Relaxed structures from a DFT study of CHC adsorbed on Rh(111) precovered with 6.0 O per nm²

They can include metastable forms and reference structures, such as a clean host or a free molecule. Learned potentials proposed many of the starting structures, and made any amorphous part.

A slab (C2HO6Rh64), relaxed in rev-vdW-DF2 with the first 32 atoms held:
73
Lattice="10.7803 0 0 -5.3901 9.336 0 0 0 22.5" pbc="T T F"
Rh 0 1.556 6
Rh 2.695 1.556 6
Rh 5.39 1.556 6
Rh 8.085 1.556 6
Rh -1.347 3.89 6
Rh 1.347 3.89 6
Rh 4.043 3.89 6
Rh 6.738 3.89 6
Rh -2.695 6.224 6
Rh 0 6.224 6
Rh 2.695 6.224 6
Rh 5.39 6.224 6
Rh -4.043 8.558 6
Rh -1.348 8.558 6
Rh 1.348 8.558 6
Rh 4.043 8.558 6
Rh 1.347 0.778 8.2
Rh 4.043 0.778 8.2
Rh 6.738 0.778 8.2
Rh 9.433 0.778 8.2
Rh 0 3.112 8.2
Rh 2.695 3.112 8.2
Rh 5.39 3.112 8.2
Rh 8.085 3.112 8.2
Rh -1.347 5.446 8.2
Rh 1.347 5.446 8.2
Rh 4.043 5.446 8.2
Rh 6.738 5.446 8.2
Rh -2.695 7.78 8.2
Rh 0 7.78 8.2
Rh 2.695 7.78 8.2
Rh 5.39 7.78 8.2
Rh 0.007 0.006 10.342
Rh 5.393 0.003 10.344
Rh 2.696 4.661 10.325
Rh 8.077 4.665 10.341
Rh -1.346 7 10.342
Rh 2.692 0.005 10.384
Rh 8.103 0.004 10.392
Rh -1.347 2.347 10.367
Rh 1.352 2.339 10.396
Rh 4.047 2.329 10.357
Rh 6.733 2.309 10.398
Rh 5.376 4.649 10.421
Rh -0.004 4.663 10.392
Rh -4.033 6.992 10.358
Rh 1.334 6.979 10.38
Rh 4.041 7 10.384
Rh -1.412 8.541 12.546
Rh 1.468 8.503 12.543
Rh 2.622 1.512 12.589
Rh 0.037 1.602 12.609
Rh 1.342 3.877 12.586
Rh 6.717 3.902 12.582
Rh -2.679 6.221 12.602
Rh 2.696 6.207 12.557
Rh 5.453 6.195 12.571
Rh -4.004 8.525 12.6
Rh 5.39 1.558 12.733
Rh 8.098 1.554 12.651
Rh -1.31 3.931 12.712
Rh 4.086 3.931 12.712
Rh 0.013 6.287 12.693
Rh 4.077 8.527 12.697
C 0.122 9.24 13.757
O 9.537 0.822 13.86
O 3.893 2.296 13.851
O 8.002 3.154 13.853
O 2.59 4.735 13.854
O -1.379 5.511 13.896
O 5.5 7.696 13.869
C -0.151 7.961 14.162
H -0.302 7.517 15.149

A slab (C2HO6Rh64), relaxed in rev-vdW-DF2 with the first 32 atoms held:
73
Lattice="10.7803 0 0 -5.3901 9.336 0 0 0 22.5" pbc="T T F"
Rh 0 1.556 6
Rh 2.695 1.556 6
Rh 5.39 1.556 6
Rh 8.085 1.556 6
Rh -1.347 3.89 6
Rh 1.347 3.89 6
Rh 4.043 3.89 6
Rh 6.738 3.89 6
Rh -2.695 6.224 6
Rh 0 6.224 6
Rh 2.695 6.224 6
Rh 5.39 6.224 6
Rh -4.043 8.558 6
Rh -1.348 8.558 6
Rh 1.348 8.558 6
Rh 4.043 8.558 6
Rh 1.347 0.778 8.2
Rh 4.043 0.778 8.2
Rh 6.738 0.778 8.2
Rh 9.433 0.778 8.2
Rh 0 3.112 8.2
Rh 2.695 3.112 8.2
Rh 5.39 3.112 8.2
Rh 8.085 3.112 8.2
Rh -1.347 5.446 8.2
Rh 1.347 5.446 8.2
Rh 4.043 5.446 8.2
Rh 6.738 5.446 8.2
Rh -2.695 7.78 8.2
Rh 0 7.78 8.2
Rh 2.695 7.78 8.2
Rh 5.39 7.78 8.2
Rh 8.089 0.002 10.342
Rh 4.041 2.334 10.343
Rh -2.7 4.676 10.347
Rh -4.038 6.997 10.329
Rh 1.34 6.986 10.34
Rh -0.012 9.331 10.337
Rh 1.349 2.319 10.402
Rh 6.743 2.327 10.396
Rh -1.344 2.355 10.362
Rh 0.007 4.663 10.366
Rh 2.684 4.66 10.35
Rh 5.388 4.671 10.404
Rh 4.051 7.027 10.38
Rh -2.703 9.329 10.392
Rh 5.385 9.33 10.368
Rh -1.342 6.981 10.469
Rh 2.778 6.173 12.527
Rh 1.334 8.629 12.505
Rh -0.032 1.502 12.567
Rh 5.416 1.555 12.61
Rh 8.087 1.58 12.588
Rh 1.313 3.823 12.643
Rh 6.671 3.825 12.572
Rh -1.351 3.913 12.621
Rh 4.053 3.906 12.608
Rh 5.365 6.211 12.6
Rh -4.068 8.534 12.575
Rh -1.339 8.586 12.563
Rh 2.667 1.522 12.711
Rh -2.694 6.268 12.729
Rh 0.04 6.262 12.822
Rh 3.964 8.545 12.802
O 7.935 4.573 13.825
C 1.569 7.077 13.784
O 4.128 0.719 13.879
O 9.438 0.9 13.907
O 2.754 3.171 13.88
O -0.01 4.602 13.913
O 6.617 7.075 13.879
C 2.414 8.072 14.218
H 2.567 8.553 15.188

A slab (C2HO6Rh64), relaxed in rev-vdW-DF2 with the first 32 atoms held:
73
Lattice="10.7803 0 0 -5.3901 9.336 0 0 0 22.5" pbc="T T F"
Rh 0 1.556 6
Rh 2.695 1.556 6
Rh 5.39 1.556 6
Rh 8.085 1.556 6
Rh -1.347 3.89 6
Rh 1.347 3.89 6
Rh 4.043 3.89 6
Rh 6.738 3.89 6
Rh -2.695 6.224 6
Rh 0 6.224 6
Rh 2.695 6.224 6
Rh 5.39 6.224 6
Rh -4.043 8.558 6
Rh -1.348 8.558 6
Rh 1.348 8.558 6
Rh 4.043 8.558 6
Rh 1.347 0.778 8.2
Rh 4.043 0.778 8.2
Rh 6.738 0.778 8.2
Rh 9.433 0.778 8.2
Rh 0 3.112 8.2
Rh 2.695 3.112 8.2
Rh 5.39 3.112 8.2
Rh 8.085 3.112 8.2
Rh -1.347 5.446 8.2
Rh 1.347 5.446 8.2
Rh 4.043 5.446 8.2
Rh 6.738 5.446 8.2
Rh -2.695 7.78 8.2
Rh 0 7.78 8.2
Rh 2.695 7.78 8.2
Rh 5.39 7.78 8.2
Rh 6.734 2.324 10.328
Rh -4.036 7.004 10.336
Rh 1.349 7.003 10.329
Rh 0 0.004 10.369
Rh 5.396 0 10.374
Rh 8.102 0.002 10.372
Rh -1.344 2.336 10.367
Rh 1.354 2.325 10.389
Rh 4.046 2.331 10.352
Rh -2.686 4.665 10.395
Rh 0.013 4.676 10.376
Rh 2.697 4.673 10.37
Rh 5.402 4.655 10.387
Rh -1.345 7.014 10.394
Rh 4.064 7.007 10.39
Rh -2.709 9.334 10.4
Rh 8.055 1.58 12.563
Rh -1.324 3.931 12.566
Rh 6.742 3.867 12.568
Rh 4.04 3.954 12.572
Rh -2.662 6.208 12.579
Rh -0.044 6.245 12.623
Rh 2.739 6.229 12.597
Rh 5.412 6.153 12.589
Rh -1.359 8.562 12.565
Rh 1.381 8.575 12.562
Rh 4.019 8.567 12.609
Rh -0.017 1.547 12.686
Rh 5.433 1.541 12.74
Rh 2.748 1.553 12.703
Rh 1.338 3.902 12.671
Rh -4.071 8.55 12.704
O 4.079 0.653 13.909
O 6.841 2.409 13.895
O -0.1 3.154 13.888
O 2.782 3.203 13.87
O 6.764 6.865 13.85
C 1.244 6.954 13.858
O 5.299 9.323 13.911
C 2.378 7.611 14.219
H 2.85 7.901 15.157

A slab (C2HO6Rh64), relaxed in rev-vdW-DF2 with the first 32 atoms held:
73
Lattice="10.7803 0 0 -5.3901 9.336 0 0 0 22.5" pbc="T T F"
Rh 0 1.556 6
Rh 2.695 1.556 6
Rh 5.39 1.556 6
Rh 8.085 1.556 6
Rh -1.347 3.89 6
Rh 1.347 3.89 6
Rh 4.043 3.89 6
Rh 6.738 3.89 6
Rh -2.695 6.224 6
Rh 0 6.224 6
Rh 2.695 6.224 6
Rh 5.39 6.224 6
Rh -4.043 8.558 6
Rh -1.348 8.558 6
Rh 1.348 8.558 6
Rh 4.043 8.558 6
Rh 1.347 0.778 8.2
Rh 4.043 0.778 8.2
Rh 6.738 0.778 8.2
Rh 9.433 0.778 8.2
Rh 0 3.112 8.2
Rh 2.695 3.112 8.2
Rh 5.39 3.112 8.2
Rh 8.085 3.112 8.2
Rh -1.347 5.446 8.2
Rh 1.347 5.446 8.2
Rh 4.043 5.446 8.2
Rh 6.738 5.446 8.2
Rh -2.695 7.78 8.2
Rh 0 7.78 8.2
Rh 2.695 7.78 8.2
Rh 5.39 7.78 8.2
Rh 5.387 0.004 10.328
Rh 9.43 2.328 10.35
Rh 1.351 7.006 10.34
Rh 6.733 6.999 10.348
Rh 5.386 9.326 10.331
Rh 1.345 2.329 10.376
Rh 4.037 2.334 10.356
Rh 6.739 2.334 10.363
Rh -0.001 4.659 10.399
Rh 2.696 4.671 10.362
Rh 5.393 4.658 10.389
Rh 8.077 4.675 10.371
Rh -1.338 6.999 10.379
Rh 4.053 6.989 10.43
Rh -2.705 9.322 10.419
Rh 2.703 9.33 10.406
Rh 2.683 1.566 12.546
Rh -0.017 1.535 12.562
Rh 5.372 1.571 12.563
Rh 8.08 1.581 12.565
Rh -1.382 3.873 12.601
Rh -2.666 6.249 12.57
Rh -0.043 6.188 12.588
Rh 2.641 6.264 12.598
Rh -1.343 8.533 12.59
Rh 3.975 8.53 12.617
Rh 1.359 8.575 12.612
Rh 1.283 3.855 12.719
Rh 4.016 3.869 12.666
Rh 6.728 3.857 12.689
Rh 5.352 6.199 12.693
Rh -4.024 8.609 12.687
O 10.638 0.054 13.846
O -3.959 6.989 13.835
C 5.391 0.22 13.899
O 2.669 2.997 13.896
O 8.148 3.062 13.9
O 5.345 4.629 13.909
O 1.328 5.519 13.874
C -0.009 8.269 14.274
H 0.016 7.656 15.172

A slab (C2HO6Rh64), relaxed in rev-vdW-DF2 with the first 32 atoms held:
73
Lattice="10.7803 0 0 -5.3901 9.336 0 0 0 22.5" pbc="T T F"
Rh 0 1.556 6
Rh 2.695 1.556 6
Rh 5.39 1.556 6
Rh 8.085 1.556 6
Rh -1.347 3.89 6
Rh 1.347 3.89 6
Rh 4.043 3.89 6
Rh 6.738 3.89 6
Rh -2.695 6.224 6
Rh 0 6.224 6
Rh 2.695 6.224 6
Rh 5.39 6.224 6
Rh -4.043 8.558 6
Rh -1.348 8.558 6
Rh 1.348 8.558 6
Rh 4.043 8.558 6
Rh 1.347 0.778 8.2
Rh 4.043 0.778 8.2
Rh 6.738 0.778 8.2
Rh 9.433 0.778 8.2
Rh 0 3.112 8.2
Rh 2.695 3.112 8.2
Rh 5.39 3.112 8.2
Rh 8.085 3.112 8.2
Rh -1.347 5.446 8.2
Rh 1.347 5.446 8.2
Rh 4.043 5.446 8.2
Rh 6.738 5.446 8.2
Rh -2.695 7.78 8.2
Rh 0 7.78 8.2
Rh 2.695 7.78 8.2
Rh 5.39 7.78 8.2
Rh -1.335 2.338 10.347
Rh 4.04 2.329 10.332
Rh -2.689 4.66 10.324
Rh -1.345 6.998 10.334
Rh 6.726 7.005 10.342
Rh 5.413 0 10.371
Rh 1.352 2.339 10.398
Rh 6.747 2.323 10.373
Rh 5.376 4.649 10.417
Rh 0.001 4.685 10.428
Rh 2.689 4.668 10.352
Rh 1.336 7 10.351
Rh 4.02 6.995 10.401
Rh -5.382 9.33 10.362
Rh -2.711 9.326 10.388
Rh 2.72 9.333 10.41
Rh -2.763 6.175 12.496
Rh -1.329 8.643 12.497
Rh 5.41 1.545 12.578
Rh 0.056 1.562 12.623
Rh 2.653 1.553 12.588
Rh -1.36 3.887 12.592
Rh 1.256 3.857 12.613
Rh 6.739 3.925 12.582
Rh 5.385 6.196 12.57
Rh 1.363 8.594 12.562
Rh 8.054 1.552 12.694
Rh 4.084 3.917 12.69
Rh 2.666 6.237 12.675
Rh 4.104 8.536 12.665
Rh -0.091 6.234 12.845
Rh -3.918 8.543 12.919
O 4.043 2.223 13.818
O 2.582 4.592 13.832
C -1.642 7.06 13.801
O 9.512 0.82 13.855
O 8.069 3.21 13.869
O 1.362 7.161 13.889
O 5.4 7.644 13.921
C -2.339 8.168 14.262
H -2.355 8.669 15.235
